Relaxed structures from a DFT study of an adatom of Li on free-standing monolayer 2H-MoTe2

They can include metastable forms and reference structures, such as a clean host or a free molecule. Learned potentials proposed many of the starting structures, and made any amorphous part.

A slab (LiMo36Te72, charge -1), relaxed in rev-vdW-DF2:
109
Lattice="21.2289 0 0 -10.6145 18.3848 0 0 0 20" pbc="T T F"
Te 0 2.126 7.336
Te 3.505 2.045 7.442
Te 7.05 2.04 7.445
Te 10.614 2.041 7.421
Te 14.179 2.04 7.445
Te 17.724 2.045 7.441
Te 5.298 5.105 7.422
Te 8.842 5.1 7.427
Te 12.387 5.1 7.427
Te 15.93 5.105 7.422
Te -3.531 8.182 7.419
Te 0 8.181 7.416
Te 3.531 8.182 7.419
Te 7.069 8.164 7.428
Te 10.614 8.165 7.415
Te 14.159 8.164 7.428
Te -5.299 11.231 7.417
Te -1.766 11.242 7.425
Te 1.766 11.241 7.425
Te 5.299 11.23 7.417
Te 8.835 11.227 7.442
Te 12.394 11.226 7.442
Te 10.615 14.249 7.407
Te -7.065 14.279 7.398
Te -3.551 14.309 7.444
Te 0 14.307 7.418
Te 3.551 14.309 7.444
Te 7.064 14.279 7.398
Te -5.336 17.369 7.426
Te -1.774 17.368 7.425
Te 1.774 17.368 7.425
Te 5.336 17.369 7.426
Te -1.771 5.112 7.463
Te 1.771 5.112 7.463
Te -8.924 17.345 7.557
Te 8.924 17.344 7.558
Mo 10.615 0.007 9.233
Mo 5.275 3.082 9.248
Mo 8.846 3.057 9.234
Mo 12.382 3.057 9.234
Mo 15.953 3.082 9.248
Mo 7.068 6.118 9.234
Mo 10.614 6.131 9.231
Mo 14.161 6.118 9.234
Mo 0 6.17 9.247
Mo 3.561 6.159 9.239
Mo 17.668 6.159 9.239
Mo -5.295 9.196 9.232
Mo -1.76 9.197 9.234
Mo 1.76 9.197 9.234
Mo 5.295 9.195 9.232
Mo 8.847 9.17 9.232
Mo 12.382 9.17 9.232
Mo -3.538 12.248 9.233
Mo 3.538 12.248 9.233
Mo 10.615 12.241 9.243
Mo -7.039 12.263 9.237
Mo 0 12.271 9.232
Mo 7.038 12.263 9.237
Mo -5.344 15.328 9.243
Mo -1.76 15.328 9.234
Mo 1.76 15.328 9.234
Mo 5.344 15.327 9.243
Mo -3.549 18.368 9.239
Mo 3.548 18.369 9.239
Mo 3.565 0.021 9.257
Mo 17.663 0.022 9.257
Mo 0 0.309 9.295
Mo -1.711 3.048 9.265
Mo 1.711 3.047 9.265
Mo 8.832 15.142 9.254
Mo 12.397 15.144 9.254
Te 7.063 2.04 11.035
Te 10.615 2.041 11.046
Te 14.166 2.04 11.035
Te -1.784 5.143 11.035
Te 1.784 5.142 11.035
Te 8.845 5.102 11.038
Te 12.384 5.102 11.038
Te -3.534 8.19 11.049
Te 3.534 8.19 11.049
Te 7.07 8.166 11.036
Te 10.614 8.164 11.047
Te 14.159 8.166 11.036
Te -5.295 11.226 11.049
Te -1.764 11.243 11.041
Te 1.765 11.243 11.041
Te 5.295 11.226 11.049
Te 8.83 11.217 11.032
Te 12.399 11.217 11.032
Te -3.543 14.304 11.028
Te 0 14.305 11.047
Te 3.543 14.304 11.028
Te -8.87 17.308 10.956
Te 8.869 17.307 10.955
Te -1.767 17.365 11.045
Te 1.767 17.365 11.045
Te 3.526 2.049 11.073
Te 17.702 2.049 11.073
Te 5.306 5.116 11.057
Te 15.923 5.117 11.057
Te 0 8.194 11.06
Te 10.614 14.227 11.094
Te -7.049 14.261 11.09
Te 7.049 14.26 11.091
Te -5.311 17.363 11.065
Te 5.311 17.363 11.064
Te 0 2.208 11.214
Li 10.614 18.35 12.664

A slab (LiMo36Te72, charge -2, net moment 1 μB), relaxed in r2SCAN+rVV10:
109
Lattice="21.2375 0 0 -10.6187 18.3922 0 0 0 20" pbc="T T F"
Te 17.698 2.125 7.437
Te 10.653 14.257 7.449
Te 3.468 2.033 7.538
Te 7.049 2.029 7.484
Te 10.619 2.039 7.474
Te -0.034 2.125 7.453
Te 14.179 2.053 7.493
Te -1.775 5.149 7.507
Te 5.29 5.099 7.476
Te 8.836 5.098 7.479
Te 12.385 5.108 7.471
Te 15.923 5.135 7.475
Te 1.76 5.157 7.463
Te -3.534 8.195 7.463
Te -0.002 8.2 7.466
Te 3.535 8.185 7.474
Te 7.074 8.168 7.47
Te 10.618 8.167 7.469
Te 14.163 8.176 7.472
Te -5.288 11.231 7.465
Te -1.758 11.247 7.465
Te 1.768 11.246 7.465
Te 5.302 11.236 7.47
Te 8.858 11.234 7.493
Te 12.412 11.226 7.48
Te -7.041 14.272 7.453
Te -3.527 14.298 7.478
Te 0.008 14.31 7.469
Te 3.53 14.297 7.462
Te 7.062 14.274 7.46
Te -5.302 17.341 7.456
Te -1.765 17.37 7.474
Te 1.786 17.372 7.469
Te 5.348 17.365 7.52
Te -8.918 17.344 7.593
Te 8.843 17.35 7.617
Mo 14.15 0.001 9.27
Mo -0.031 0.232 9.33
Mo 17.649 0.196 9.292
Mo 8.838 3.047 9.265
Mo 5.292 3.072 9.277
Mo 12.386 3.072 9.266
Mo 15.954 3.111 9.281
Mo 19.434 3.101 9.297
Mo 1.679 3.179 9.294
Mo 3.532 6.148 9.27
Mo 7.061 6.127 9.265
Mo 10.616 6.127 9.263
Mo 14.151 6.138 9.266
Mo -3.563 6.181 9.271
Mo 0.017 6.186 9.277
Mo -5.296 9.199 9.263
Mo -1.768 9.213 9.265
Mo 1.761 9.213 9.264
Mo 5.305 9.195 9.262
Mo 8.849 9.173 9.264
Mo 12.393 9.18 9.264
Mo -7.034 12.245 9.269
Mo -3.521 12.249 9.263
Mo 7.057 12.246 9.269
Mo 10.655 12.242 9.276
Mo 0.006 12.267 9.262
Mo 3.524 12.26 9.264
Mo 8.874 15.111 9.288
Mo 12.44 15.16 9.287
Mo -5.298 15.303 9.273
Mo -1.756 15.324 9.263
Mo 1.773 15.326 9.264
Mo 5.287 15.255 9.275
Mo -6.998 18.337 9.286
Mo -3.543 18.367 9.269
Mo 0.011 18.386 9.263
Te 3.487 2.039 11.031
Te 8.838 5.099 11.048
Te 8.852 11.224 11.045
Te -8.855 17.305 10.993
Te 8.779 17.309 10.962
Te 5.319 17.36 11.036
Te 7.061 2.029 11.055
Te 10.618 2.038 11.053
Te 14.165 2.052 11.05
Te 17.679 2.132 11.144
Te 5.297 5.109 11.063
Te 12.382 5.109 11.058
Te 15.916 5.147 11.069
Te -1.786 5.18 11.055
Te 1.772 5.189 11.095
Te -3.537 8.205 11.069
Te -0.001 8.214 11.071
Te 3.538 8.194 11.055
Te 7.074 8.169 11.056
Te 10.618 8.166 11.057
Te 14.163 8.178 11.055
Te -5.283 11.228 11.064
Te -1.756 11.249 11.06
Te 1.767 11.247 11.061
Te 5.297 11.23 11.058
Te 12.418 11.216 11.058
Te 10.654 14.236 11.119
Te -7.024 14.253 11.098
Te -3.518 14.293 11.054
Te 0.008 14.308 11.057
Te 3.52 14.291 11.073
Te 7.045 14.252 11.093
Te -5.277 17.335 11.095
Te -1.759 17.367 11.055
Te 1.778 17.37 11.061
Te -0.032 2.209 11.161
Li 10.563 18.353 12.563

A slab (LiMo36Te72, charge -2, net moment 1 μB), relaxed in rev-vdW-DF2:
109
Lattice="21.2289 0 0 -10.6145 18.3848 0 0 0 20" pbc="T T F"
Te -0.009 2.094 7.306
Te 5.299 5.111 7.449
Te 15.919 5.109 7.449
Te -3.535 8.182 7.444
Te -0.005 8.168 7.448
Te 3.525 8.183 7.447
Te 10.607 8.17 7.447
Te -5.304 11.236 7.447
Te -7.067 14.29 7.423
Te -0.005 14.304 7.447
Te 7.054 14.289 7.429
Te 7.045 2.046 7.471
Te 10.609 2.047 7.46
Te 14.173 2.044 7.473
Te 3.503 2.058 7.472
Te 17.715 2.055 7.473
Te -1.782 5.079 7.523
Te 1.773 5.077 7.527
Te 8.835 5.107 7.463
Te 12.381 5.106 7.462
Te 7.061 8.173 7.464
Te 14.155 8.171 7.46
Te -1.77 11.238 7.458
Te 1.76 11.237 7.462
Te 5.292 11.236 7.453
Te 8.826 11.234 7.478
Te 12.388 11.235 7.475
Te -3.553 14.312 7.474
Te 3.543 14.312 7.479
Te 10.607 14.271 7.455
Te -5.345 17.378 7.462
Te -1.781 17.369 7.462
Te 1.771 17.368 7.464
Te 5.333 17.376 7.466
Te -8.927 17.364 7.586
Te 8.913 17.363 7.589
Mo 3.558 0.045 9.289
Mo 10.609 0.006 9.265
Mo 17.658 0.045 9.292
Mo -0.006 0.34 9.329
Mo -1.672 2.967 9.299
Mo 1.655 2.962 9.299
Mo 5.29 3.096 9.28
Mo 8.831 3.06 9.266
Mo 12.386 3.06 9.267
Mo 15.93 3.094 9.28
Mo 7.062 6.127 9.267
Mo 10.609 6.139 9.263
Mo 14.155 6.127 9.264
Mo -0.006 6.163 9.28
Mo 3.581 6.174 9.271
Mo 17.64 6.172 9.269
Mo -5.294 9.201 9.26
Mo -1.767 9.189 9.264
Mo 1.756 9.188 9.267
Mo 5.281 9.201 9.266
Mo 8.843 9.174 9.265
Mo 12.374 9.173 9.262
Mo 10.608 12.248 9.274
Mo -7.042 12.277 9.265
Mo -3.543 12.251 9.261
Mo -0.006 12.272 9.263
Mo 3.531 12.251 9.267
Mo 7.031 12.276 9.271
Mo 8.806 15.163 9.286
Mo 12.411 15.164 9.283
Mo -5.348 15.326 9.271
Mo -1.76 15.32 9.264
Mo 1.747 15.32 9.267
Mo 5.337 15.326 9.278
Mo -3.556 18.383 9.27
Mo 3.545 18.382 9.273
Te -1.798 5.111 11.04
Te 1.787 5.108 11.039
Te -8.868 17.323 10.989
Te 8.857 17.323 10.991
Te 7.057 2.044 11.072
Te 10.608 2.046 11.071
Te 14.16 2.046 11.073
Te 3.528 2.061 11.111
Te 17.689 2.06 11.114
Te 5.307 5.121 11.095
Te 8.839 5.109 11.068
Te 12.38 5.109 11.067
Te 15.912 5.122 11.092
Te -3.54 8.191 11.083
Te -0.007 8.182 11.092
Te 3.527 8.19 11.089
Te 7.062 8.173 11.067
Te 10.61 8.169 11.08
Te 14.156 8.174 11.063
Te -5.3 11.232 11.076
Te -1.772 11.24 11.067
Te 1.757 11.239 11.069
Te 5.288 11.231 11.082
Te 8.824 11.225 11.062
Te 12.395 11.225 11.058
Te -7.051 14.271 11.122
Te -3.547 14.306 11.057
Te -0.007 14.301 11.082
Te 3.534 14.307 11.062
Te 7.04 14.27 11.127
Te 10.61 14.25 11.106
Te -5.32 17.37 11.089
Te -1.776 17.365 11.07
Te 1.763 17.366 11.072
Te 5.307 17.371 11.095
Te -0.008 2.181 11.322
Li 10.61 18.307 12.694
